Relaxed structures from a DFT study of interstitial H at the inversion domain boundary of the type IDB* on (10-10) in InN (P63mc)

They can include metastable forms and reference structures, such as a clean host or a free molecule. Learned potentials proposed many of the starting structures, and made any amorphous part.

A guest at one site (HIn144N144, charge +1), relaxed in r2SCAN:
289
Lattice="10.6427 0 0 0 11.4441 0 0 0 36.9844" pbc="T T T"
In 7.053 0.012 0.927
In 10.621 0.009 0.935
In 7.076 5.732 0.947
In 10.635 5.735 0.948
In 3.521 0.017 0.964
N 3.54 3.567 0.957
N 7.081 3.562 0.956
N 10.635 3.564 0.956
In 3.538 5.74 0.953
N 3.526 9.294 0.972
N 7.074 9.288 0.96
N 10.625 9.287 0.959
N 8.841 0.708 1.94
N 1.726 0.708 2.022
N 5.296 0.702 1.995
In 1.767 2.884 1.963
In 5.311 2.875 1.976
In 8.857 2.882 1.966
N 1.763 6.435 1.985
N 5.31 6.425 1.989
N 8.856 6.411 1.975
In 1.752 8.601 1.979
In 5.304 8.595 1.981
In 8.85 8.57 1.951
In 8.771 11.378 3.914
In 1.8 0 4.031
In 5.302 0.016 4.04
N 1.814 3.578 4.012
N 5.329 3.556 4.033
N 8.871 3.569 4.021
In 5.318 5.731 4.032
In 8.854 5.746 4.024
In 1.787 5.758 4.026
N 8.855 9.242 4.02
N 5.306 9.291 4.037
N 1.742 9.303 4.054
N 7.1 0.689 5.05
In 7.103 2.866 5.045
In 0.038 3.014 5.021
N 3.514 0.705 5.082
N 10.484 0.755 5.138
In 3.564 2.878 5.061
N 3.549 6.427 5.065
N 7.088 6.412 5.063
N 10.641 6.401 5.061
In 3.541 8.591 5.061
In 7.072 8.573 5.055
In 10.622 8.567 5.058
H 9.674 1.04 5.712
In 3.586 0.002 7.142
N 0.025 3.569 7.097
N 3.568 3.563 7.105
N 7.117 3.554 7.095
In 0.012 5.741 7.135
In 3.567 5.727 7.123
In 7.104 5.721 7.121
N 0.021 9.231 7.118
N 3.561 9.286 7.107
N 7.109 9.282 7.098
In 7.122 11.442 7.118
In 0.086 11.348 7.299
N 1.833 0.696 8.145
N 5.359 0.685 8.108
N 8.911 0.682 8.091
In 1.795 2.906 8.119
In 5.345 2.893 8.112
In 8.893 2.901 8.109
N 1.794 6.378 8.125
N 5.336 6.403 8.112
N 8.875 6.389 8.118
In 1.812 8.571 8.123
In 5.338 8.609 8.113
In 8.864 8.587 8.118
In 1.805 0.688 10.318
In 5.341 0.667 10.281
In 8.881 0.675 10.281
N 1.789 2.887 10.271
N 5.336 2.872 10.264
N 8.883 2.876 10.258
In 1.788 6.378 10.296
In 5.335 6.39 10.282
In 8.88 6.385 10.289
N 1.79 8.587 10.272
N 5.336 8.597 10.265
N 8.882 8.593 10.267
In 0.01 3.549 11.271
In 7.108 3.548 11.266
In 3.569 3.552 11.271
N 0.01 5.71 11.28
N 3.567 5.713 11.28
N 7.106 5.711 11.276
In 0.015 9.268 11.265
In 3.564 9.267 11.269
In 7.109 9.269 11.268
N 0.015 11.436 11.265
N 3.575 11.433 11.282
N 7.114 11.434 11.27
In 0.01 0.69 13.331
In 3.566 0.692 13.34
In 7.109 0.693 13.331
N 0.01 2.857 13.315
N 3.56 2.859 13.316
N 7.107 2.859 13.312
In 0.01 6.417 13.336
In 3.561 6.416 13.337
In 7.106 6.414 13.333
N 0.011 8.584 13.313
N 3.56 8.582 13.317
N 7.106 8.582 13.315
In 1.785 3.547 14.343
In 5.334 3.548 14.345
In 8.88 3.548 14.344
N 1.785 5.718 14.34
N 5.334 5.718 14.342
N 8.879 5.718 14.341
In 1.785 9.27 14.344
In 5.334 9.269 14.346
In 8.88 9.269 14.344
N 1.786 11.441 14.337
N 5.339 11.44 14.342
N 8.881 11.439 14.338
In 1.782 0.688 16.394
In 5.332 0.688 16.397
In 8.878 0.688 16.394
N 1.782 2.858 16.386
N 5.33 2.857 16.387
N 8.877 2.857 16.387
In 1.782 6.41 16.395
In 5.33 6.41 16.397
In 8.877 6.41 16.396
N 1.782 8.58 16.386
N 5.33 8.579 16.388
N 8.877 8.58 16.387
In 0.008 3.548 17.414
In 3.555 3.548 17.414
In 7.103 3.548 17.415
N 0.008 5.718 17.411
N 3.556 5.718 17.411
N 7.104 5.718 17.412
In 0.008 9.27 17.414
In 3.555 9.27 17.415
In 7.104 9.27 17.415
N 0.009 11.44 17.41
N 3.556 11.441 17.409
N 7.105 11.44 17.411
In 0.005 0.688 19.462
In 3.552 0.688 19.462
In 7.101 0.688 19.463
N 0.005 2.858 19.458
N 3.552 2.858 19.458
N 7.1 2.858 19.459
In 0.005 6.41 19.462
In 3.552 6.41 19.463
In 7.1 6.41 19.463
N 0.005 8.58 19.458
N 3.552 8.581 19.459
N 7.1 8.58 19.459
In 1.778 3.551 20.482
In 5.326 3.551 20.482
In 8.874 3.551 20.483
N 1.778 5.72 20.482
N 5.326 5.72 20.482
N 8.874 5.72 20.482
In 1.778 9.273 20.483
In 5.326 9.273 20.483
In 8.874 9.273 20.483
N 1.779 11.443 20.481
N 5.326 11.443 20.481
N 8.874 11.443 20.482
In 1.775 0.691 22.532
In 5.323 0.691 22.532
In 8.87 0.691 22.532
N 1.775 2.861 22.529
N 5.322 2.861 22.53
N 8.87 2.861 22.53
In 1.775 6.413 22.532
In 5.323 6.413 22.532
In 8.87 6.413 22.532
N 1.774 8.583 22.53
N 5.322 8.583 22.53
N 8.87 8.583 22.53
In 0.001 3.559 23.544
In 3.548 3.559 23.544
In 7.096 3.559 23.544
In 0.001 9.281 23.545
In 3.548 9.281 23.545
In 7.096 9.281 23.545
N 0.001 0.003 23.552
N 3.549 0.003 23.552
N 7.096 0.003 23.552
N 0.001 5.725 23.552
N 3.549 5.725 23.552
N 7.096 5.725 23.552
In 3.545 0.694 25.606
In 7.093 0.694 25.606
In 10.64 0.694 25.606
N 3.545 2.859 25.595
N 7.093 2.859 25.595
N 10.64 2.859 25.595
In 3.545 6.416 25.606
In 7.093 6.417 25.606
In 10.64 6.417 25.606
N 3.545 8.581 25.596
N 7.093 8.581 25.596
N 10.64 8.581 25.596
N 1.771 0.02 26.597
N 5.319 0.02 26.597
N 8.866 0.021 26.599
In 1.771 3.536 26.591
In 5.319 3.536 26.591
In 8.866 3.536 26.591
N 1.771 5.743 26.597
N 5.319 5.743 26.598
N 8.867 5.743 26.598
In 1.771 9.258 26.592
In 5.319 9.258 26.592
In 8.866 9.258 26.593
In 1.766 0.044 28.754
In 5.314 0.044 28.754
In 8.861 0.044 28.755
N 1.766 3.56 28.755
N 5.314 3.56 28.755
N 8.861 3.56 28.755
In 1.766 5.766 28.754
In 5.315 5.766 28.754
In 8.862 5.766 28.755
N 1.766 9.282 28.756
N 5.314 9.282 28.756
N 8.861 9.282 28.757
In 3.54 2.885 29.738
In 7.087 2.884 29.739
In 10.635 2.884 29.739
In 3.54 8.606 29.739
In 7.087 8.607 29.741
In 10.635 8.606 29.741
N 3.54 0.72 29.757
N 7.087 0.72 29.76
N 10.635 0.72 29.759
N 3.54 6.442 29.758
N 7.088 6.442 29.759
N 10.635 6.442 29.759
In 3.535 0.016 31.798
In 7.082 0.016 31.803
In 10.632 0.016 31.801
N 3.537 3.572 31.8
N 7.084 3.571 31.802
N 10.632 3.571 31.802
In 3.537 5.738 31.8
In 7.085 5.738 31.802
In 10.633 5.738 31.802
N 3.536 9.293 31.802
N 7.083 9.293 31.805
N 10.632 9.293 31.804
N 1.763 0.712 32.824
N 5.306 0.712 32.825
N 8.858 0.711 32.824
In 1.764 2.883 32.813
In 5.31 2.883 32.812
In 8.858 2.882 32.813
N 1.764 6.433 32.824
N 5.31 6.434 32.824
N 8.859 6.433 32.825
In 1.763 8.603 32.815
In 5.308 8.604 32.816
In 8.857 8.604 32.815
In 1.76 0.017 34.861
In 5.296 0.018 34.863
In 8.853 0.017 34.862
N 1.763 3.571 34.871
N 5.307 3.571 34.87
N 8.856 3.57 34.872
In 1.763 5.741 34.864
In 5.307 5.741 34.864
In 8.856 5.74 34.864
N 1.761 9.292 34.874
N 5.302 9.293 34.876
N 8.854 9.291 34.875
N 3.525 0.708 35.911
N 7.074 0.71 35.883
N 10.63 0.71 35.891
In 3.536 2.881 35.884
In 7.081 2.88 35.881
In 10.631 2.88 35.88
N 3.535 6.432 35.899
N 7.082 6.429 35.895
N 10.632 6.428 35.896
In 3.531 8.602 35.893
In 7.077 8.598 35.883
In 10.63 8.597 35.882

A guest at one site (HIn144N144, charge +1), relaxed in r2SCAN:
289
Lattice="10.6427 0 0 0 11.4441 0 0 0 36.9844" pbc="T T T"
In 0 0.019 0.928
In 3.561 0.016 0.919
In 7.081 0.016 0.919
N 3.553 3.57 0.948
N 7.089 3.57 0.948
In 0 5.738 0.945
In 3.55 5.739 0.945
In 7.092 5.739 0.945
N 0 3.568 0.951
N 0 9.294 0.954
N 3.548 9.29 0.954
N 7.094 9.29 0.954
N 1.787 0.713 1.936
N 8.855 0.713 1.936
N 5.321 0.703 1.98
In 1.779 2.884 1.956
In 5.321 2.875 1.967
In 8.863 2.884 1.956
N 1.774 6.428 1.977
N 5.321 6.426 1.984
N 8.868 6.428 1.977
In 1.773 8.593 1.959
In 5.321 8.596 1.968
In 8.869 8.593 1.959
In 1.847 11.436 3.945
In 8.795 11.436 3.945
In 5.321 0.012 4.023
N 1.788 3.582 4.013
N 5.321 3.552 4.029
N 8.854 3.582 4.013
In 5.321 5.725 4.022
In 1.78 5.753 4.021
In 8.862 5.753 4.021
N 1.776 9.279 4.03
N 5.321 9.286 4.026
N 8.866 9.279 4.03
N 0 0.787 4.769
In 3.545 2.865 5.039
In 7.097 2.865 5.039
In 0 2.955 5.008
In 0 8.604 5.043
In 3.555 8.575 5.037
In 7.087 8.575 5.038
N 3.544 0.693 5.062
N 7.098 0.693 5.062
N 0 6.431 5.066
N 3.552 6.411 5.063
N 7.09 6.411 5.063
H 0 0.444 5.725
N 0 3.539 7.087
N 3.546 3.538 7.099
N 7.096 3.538 7.099
In 0 5.716 7.113
In 3.56 5.704 7.111
In 7.082 5.704 7.111
N 0 9.224 7.147
N 3.546 9.271 7.092
N 7.096 9.271 7.092
In 3.552 11.43 7.109
In 7.09 11.43 7.109
In 0 11.238 7.752
N 5.321 0.66 8.11
In 1.772 2.904 8.115
In 5.321 2.869 8.104
In 8.871 2.904 8.115
N 1.78 6.341 8.125
N 8.862 6.341 8.125
N 5.321 6.395 8.111
In 1.819 8.524 8.105
In 8.823 8.523 8.105
In 5.321 8.602 8.101
N 1.819 0.686 8.176
N 8.823 0.686 8.176
In 5.321 0.656 10.279
N 1.777 2.905 10.273
N 5.321 2.861 10.261
N 8.865 2.905 10.273
In 1.775 6.368 10.297
In 5.321 6.393 10.277
In 8.867 6.368 10.297
N 1.776 8.581 10.259
N 5.321 8.6 10.257
N 8.866 8.581 10.259
In 1.82 0.723 10.372
In 8.822 0.723 10.372
In 0 3.559 11.284
In 3.565 3.558 11.275
In 7.077 3.558 11.275
N 0 5.715 11.289
N 3.557 5.717 11.283
N 7.086 5.717 11.283
In 0 9.259 11.257
In 3.547 9.259 11.266
In 7.095 9.259 11.266
N 0 11.437 11.25
N 3.57 11.425 11.307
N 7.072 11.425 11.307
In 0 0.683 13.339
N 0 2.85 13.319
N 3.549 2.859 13.319
N 7.093 2.859 13.319
In 0 6.422 13.344
In 3.55 6.415 13.341
In 7.093 6.415 13.341
N 0 8.589 13.309
N 3.548 8.581 13.316
N 7.094 8.581 13.316
In 3.559 0.693 13.36
In 7.083 0.693 13.36
In 1.774 3.547 14.348
In 8.868 3.547 14.348
N 1.773 5.717 14.343
N 5.321 5.718 14.348
N 8.869 5.717 14.343
In 1.775 9.268 14.345
In 8.867 9.268 14.345
N 1.774 11.439 14.342
N 8.869 11.439 14.342
In 5.321 3.55 14.355
In 5.321 9.264 14.35
N 5.321 11.434 14.366
In 1.772 0.687 16.401
In 5.321 0.687 16.416
In 8.87 0.687 16.401
N 1.774 2.856 16.388
N 5.321 2.856 16.394
N 8.869 2.856 16.388
In 1.774 6.408 16.4
In 5.321 6.408 16.404
In 8.868 6.408 16.4
N 1.773 8.578 16.386
N 5.321 8.577 16.392
N 8.869 8.578 16.386
In 0 3.547 17.418
In 3.546 3.547 17.42
In 7.096 3.547 17.42
N 0 5.716 17.412
N 3.546 5.716 17.414
N 7.096 5.716 17.414
In 0 9.268 17.417
In 3.546 9.268 17.418
In 7.096 9.268 17.418
N 0 11.438 17.413
N 3.543 11.438 17.416
N 7.099 11.438 17.416
In 0 0.686 19.466
In 3.546 0.686 19.469
In 7.097 0.686 19.469
N 0 2.856 19.459
N 3.547 2.856 19.461
N 7.095 2.856 19.461
In 0 6.408 19.465
In 3.547 6.408 19.467
In 7.095 6.408 19.467
N 0 8.578 19.458
N 3.547 8.578 19.46
N 7.095 8.578 19.46
In 1.773 3.548 20.485
In 5.321 3.548 20.485
In 8.869 3.548 20.485
N 1.773 5.718 20.482
N 5.321 5.717 20.482
N 8.869 5.718 20.482
In 1.773 9.27 20.485
In 5.321 9.27 20.484
In 8.869 9.27 20.485
N 1.772 11.439 20.483
N 5.321 11.439 20.482
N 8.87 11.439 20.483
In 1.773 0.687 22.534
In 5.321 0.687 22.534
In 8.869 0.687 22.534
N 1.773 2.858 22.53
N 5.321 2.858 22.53
N 8.869 2.858 22.53
In 1.773 6.409 22.534
In 5.321 6.409 22.534
In 8.869 6.409 22.534
N 1.773 8.58 22.529
N 5.321 8.58 22.529
N 8.869 8.58 22.529
N 3.547 -0.001 23.55
N 7.095 -0.001 23.55
In 0 3.555 23.546
In 3.547 3.555 23.545
In 7.095 3.555 23.545
In 0 9.277 23.545
In 3.547 9.277 23.545
In 7.095 9.277 23.545
N 0 -0.001 23.551
N 0 5.721 23.551
N 3.547 5.721 23.55
N 7.095 5.721 23.55
In 0 0.69 25.605
In 3.547 0.69 25.605
In 7.095 0.69 25.605
N 0 2.854 25.593
N 3.547 2.854 25.593
N 7.095 2.854 25.593
In 0 6.412 25.606
In 3.547 6.412 25.606
In 7.095 6.412 25.606
N 0 8.576 25.593
N 3.547 8.576 25.593
N 7.095 8.576 25.593
N 1.774 0.015 26.593
N 5.321 0.015 26.592
N 8.869 0.015 26.593
In 1.774 3.532 26.59
In 5.321 3.532 26.59
In 8.869 3.532 26.59
N 1.774 5.738 26.594
N 5.321 5.738 26.594
N 8.869 5.738 26.594
In 1.774 9.253 26.59
In 5.321 9.253 26.59
In 8.869 9.253 26.59
In 1.773 0.04 28.75
In 5.321 0.041 28.75
In 8.869 0.04 28.75
N 1.773 3.557 28.751
N 5.321 3.557 28.751
N 8.869 3.557 28.751
In 1.773 5.762 28.753
In 5.321 5.762 28.753
In 8.869 5.762 28.753
N 1.773 9.278 28.751
N 5.321 9.278 28.751
N 8.869 9.278 28.751
N 3.547 0.718 29.749
N 7.095 0.718 29.749
In 0 2.881 29.737
In 3.547 2.881 29.736
In 7.095 2.881 29.736
In 0 8.603 29.737
In 3.547 8.603 29.736
In 7.095 8.603 29.736
N 0 0.717 29.751
N 0 6.439 29.754
N 3.547 6.439 29.753
N 7.095 6.439 29.753
In 0 0.014 31.795
In 3.546 0.014 31.792
In 7.096 0.014 31.792
N 0 3.57 31.796
N 3.546 3.571 31.795
N 7.096 3.571 31.795
In 0 5.737 31.799
In 3.547 5.737 31.798
In 7.095 5.737 31.798
N 0 9.292 31.797
N 3.547 9.292 31.796
N 7.095 9.292 31.796
N 1.774 0.711 32.813
N 5.321 0.712 32.805
N 8.868 0.711 32.813
In 1.774 2.882 32.809
In 5.321 2.882 32.806
In 8.869 2.882 32.809
N 1.773 6.433 32.819
N 5.321 6.433 32.817
N 8.869 6.433 32.819
In 1.774 8.603 32.81
In 5.321 8.602 32.808
In 8.869 8.603 32.81
In 5.321 0.017 34.842
In 1.774 0.018 34.852
In 8.868 0.018 34.852
N 1.774 3.571 34.865
N 5.321 3.573 34.861
N 8.868 3.571 34.865
In 1.774 5.741 34.861
In 5.321 5.741 34.859
In 8.869 5.741 34.861
N 1.774 9.293 34.867
N 5.321 9.291 34.865
N 8.868 9.293 34.867
N 0 0.711 35.878
N 3.552 0.712 35.872
N 7.09 0.712 35.872
In 0 2.881 35.876
In 3.549 2.882 35.875
In 7.093 2.882 35.875
N 0 6.432 35.891
N 3.548 6.431 35.89
N 7.094 6.431 35.89
In 0 8.602 35.879
In 3.548 8.6 35.879
In 7.094 8.6 35.879

A guest at one site (HIn144N144, charge +1), relaxed in r2SCAN:
289
Lattice="10.6427 0 0 0 11.4441 0 0 0 36.9844" pbc="T T T"
In 7.08 11.441 0.948
N 10.63 3.547 0.961
N 3.533 3.555 0.961
N 7.068 3.555 0.951
In 3.534 5.725 0.956
In 7.078 5.725 0.955
In 10.628 5.718 0.953
N 3.534 9.273 0.964
N 7.083 9.272 0.963
N 10.632 9.271 0.965
In 3.536 11.443 0.951
In 10.633 11.441 0.953
In 8.839 2.857 1.94
N 1.763 0.691 1.988
N 5.309 0.688 1.986
N 8.856 0.688 1.982
In 1.766 2.861 1.968
In 5.302 2.857 1.971
N 1.756 6.402 1.995
N 5.306 6.413 1.989
N 8.857 6.402 1.992
In 1.762 8.573 1.973
In 5.309 8.583 1.978
In 8.856 8.571 1.968
N 1.735 3.542 4.05
N 5.292 3.553 4.029
N 8.83 3.552 4.006
In 1.751 5.724 4.037
In 5.301 5.725 4.029
In 8.854 5.727 4.036
N 1.768 9.254 4.034
N 5.308 9.272 4.037
N 8.852 9.25 4.029
In 1.785 11.416 4.017
In 5.307 11.441 4.028
In 8.834 11.408 4.009
In 10.575 2.729 4.89
N 10.628 0.613 5.044
N 7.086 0.69 5.05
In 3.528 2.85 5.045
In 7.065 2.853 5.021
In 10.631 8.593 5.044
N 3.535 0.687 5.062
N 3.526 6.401 5.066
N 7.077 6.415 5.056
N 10.622 6.41 5.086
In 3.541 8.569 5.052
In 7.079 8.582 5.052
H 0.84 4.065 6.432
N 0.15 3.584 7.026
In 3.57 0.003 7.114
In 7.108 0.03 7.108
N 3.555 3.57 7.099
N 7.117 3.59 7.067
In 3.534 5.742 7.126
In 7.06 5.756 7.107
N 3.553 9.287 7.1
N 7.093 9.309 7.103
N 10.635 9.267 7.115
In 0.02 11.437 7.118
In 10.587 5.932 7.181
N 1.79 0.647 8.134
N 5.337 0.705 8.104
N 8.902 0.75 8.078
In 5.343 2.908 8.098
In 8.847 2.933 8.091
N 1.768 6.425 8.132
N 5.302 6.416 8.119
In 1.789 8.649 8.13
In 5.323 8.627 8.115
In 8.844 8.65 8.136
In 1.872 2.828 8.181
N 8.803 6.425 8.153
N 8.91 2.922 10.227
In 1.791 0.639 10.311
In 5.338 0.686 10.273
In 8.893 0.702 10.26
N 1.799 2.855 10.305
N 5.345 2.896 10.254
In 1.787 6.419 10.302
In 5.33 6.405 10.286
In 8.869 6.417 10.319
N 1.788 8.625 10.281
N 5.339 8.611 10.27
N 8.878 8.619 10.282
N 3.579 0 11.284
N 7.122 0.023 11.257
N 10.641 0.007 11.279
In 0.028 3.572 11.276
In 3.578 3.563 11.279
In 7.117 3.568 11.258
N 0.011 5.734 11.281
N 3.558 5.726 11.281
N 7.097 5.727 11.287
In 0.008 9.287 11.282
In 3.571 9.28 11.28
In 7.104 9.299 11.275
In 0.009 0.708 13.339
In 3.566 0.707 13.34
In 7.112 0.708 13.327
N 0.012 2.876 13.315
N 3.567 2.873 13.322
N 7.116 2.875 13.302
In 0.012 6.43 13.345
In 3.56 6.426 13.342
In 7.103 6.434 13.343
N 0.011 8.596 13.324
N 3.561 8.593 13.325
N 7.106 8.601 13.318
N 1.787 0.011 14.338
N 5.342 0.011 14.34
N 8.88 0.011 14.342
In 1.789 3.559 14.348
In 5.343 3.56 14.346
In 8.882 3.564 14.348
N 1.786 5.729 14.345
N 5.333 5.73 14.347
N 8.878 5.734 14.344
In 1.787 9.283 14.351
In 5.334 9.284 14.354
In 8.879 9.284 14.353
In 1.784 0.697 16.398
In 5.335 0.698 16.399
In 8.878 0.699 16.4
N 1.784 2.867 16.388
N 5.335 2.868 16.386
N 8.879 2.869 16.387
In 1.784 6.42 16.402
In 5.331 6.42 16.404
In 8.878 6.421 16.403
N 1.784 8.59 16.391
N 5.332 8.59 16.393
N 8.878 8.59 16.392
N 0.01 0.005 17.411
N 3.559 0.005 17.41
N 7.106 0.005 17.414
In 0.01 3.557 17.418
In 3.559 3.556 17.417
In 7.106 3.557 17.421
N 0.01 5.727 17.414
N 3.557 5.726 17.414
N 7.105 5.727 17.415
In 0.009 9.279 17.421
In 3.557 9.279 17.421
In 7.105 9.279 17.423
In 0.007 0.693 19.467
In 3.555 0.693 19.466
In 7.102 0.694 19.468
N 0.007 2.864 19.46
N 3.555 2.864 19.459
N 7.102 2.864 19.461
In 0.007 6.415 19.468
In 3.554 6.415 19.469
In 7.102 6.416 19.47
N 0.007 8.586 19.462
N 3.554 8.586 19.462
N 7.102 8.586 19.463
N 1.781 0.002 20.483
N 5.328 0.002 20.484
N 8.877 0.002 20.484
In 1.781 3.554 20.486
In 5.328 3.554 20.487
In 8.876 3.554 20.487
N 1.781 5.724 20.484
N 5.328 5.724 20.485
N 8.876 5.724 20.485
In 1.78 9.276 20.488
In 5.328 9.276 20.489
In 8.876 9.277 20.489
In 1.778 0.691 22.536
In 5.325 0.691 22.537
In 8.873 0.691 22.537
N 1.777 2.861 22.531
N 5.325 2.861 22.532
N 8.873 2.861 22.532
In 1.777 6.413 22.537
In 5.325 6.413 22.538
In 8.873 6.413 22.538
N 1.777 8.583 22.532
N 5.325 8.583 22.533
N 8.872 8.583 22.533
In 0.004 3.557 23.549
In 3.551 3.557 23.549
In 7.098 3.557 23.549
In 0.003 9.279 23.55
In 3.551 9.279 23.55
In 7.098 9.279 23.55
N 0.004 0.002 23.554
N 3.551 0.002 23.554
N 7.099 0.002 23.554
N 0.004 5.724 23.555
N 3.551 5.724 23.555
N 7.099 5.724 23.555
In 0.001 0.689 25.611
In 3.548 0.689 25.611
In 7.096 0.689 25.611
N 0 2.854 25.597
N 3.548 2.854 25.597
N 7.095 2.854 25.597
In 0.001 6.411 25.612
In 3.548 6.411 25.612
In 7.096 6.411 25.612
N 0 8.576 25.598
N 3.548 8.576 25.598
N 7.095 8.576 25.598
N 1.774 0.014 26.601
N 5.322 0.014 26.601
N 8.869 0.014 26.601
In 1.774 3.53 26.595
In 5.322 3.53 26.595
In 8.869 3.53 26.595
N 1.774 5.736 26.601
N 5.322 5.736 26.601
N 8.869 5.736 26.601
In 1.774 9.252 26.596
In 5.321 9.252 26.596
In 8.869 9.252 26.596
In 1.77 0.035 28.759
In 5.318 0.035 28.759
In 8.865 0.035 28.759
N 1.769 3.55 28.757
N 5.317 3.55 28.758
N 8.865 3.55 28.758
In 1.77 5.757 28.76
In 5.317 5.757 28.76
In 8.865 5.757 28.76
N 1.769 9.273 28.758
N 5.317 9.273 28.758
N 8.865 9.273 28.758
In 3.543 2.874 29.742
In 7.091 2.875 29.743
In 10.638 2.874 29.743
In 3.543 8.597 29.744
In 7.091 8.597 29.744
In 10.638 8.596 29.744
N 3.544 0.71 29.761
N 7.091 0.71 29.762
N 10.639 0.71 29.762
N 3.543 6.432 29.762
N 7.091 6.432 29.763
N 10.639 6.432 29.763
In 3.54 0.004 31.805
In 7.088 0.005 31.806
In 10.636 0.004 31.806
N 3.539 3.56 31.803
N 7.088 3.56 31.805
N 10.635 3.56 31.804
In 3.54 5.727 31.806
In 7.088 5.727 31.807
In 10.635 5.727 31.807
N 3.54 9.282 31.805
N 7.088 9.282 31.805
N 10.635 9.282 31.805
N 1.767 0.699 32.827
N 5.314 0.7 32.826
N 8.862 0.699 32.828
In 1.766 2.87 32.817
In 5.312 2.87 32.815
In 8.861 2.87 32.817
N 1.766 6.421 32.828
N 5.314 6.422 32.828
N 8.862 6.421 32.829
In 1.766 8.592 32.819
In 5.314 8.592 32.818
In 8.862 8.592 32.819
In 1.764 0.004 34.867
In 5.31 0.004 34.866
In 8.859 0.004 34.868
N 1.763 3.557 34.874
N 5.307 3.558 34.871
N 8.858 3.556 34.876
In 1.763 5.727 34.869
In 5.31 5.728 34.87
In 8.858 5.727 34.87
N 1.764 9.278 34.876
N 5.31 9.279 34.876
N 8.859 9.278 34.877
N 3.537 0.695 35.898
N 7.084 0.694 35.896
N 10.633 0.693 35.899
In 3.536 2.865 35.886
In 7.079 2.864 35.879
In 10.633 2.862 35.885
N 3.536 6.416 35.902
N 7.084 6.416 35.9
N 10.632 6.416 35.901
In 3.537 8.587 35.89
In 7.084 8.586 35.888
In 10.633 8.586 35.889
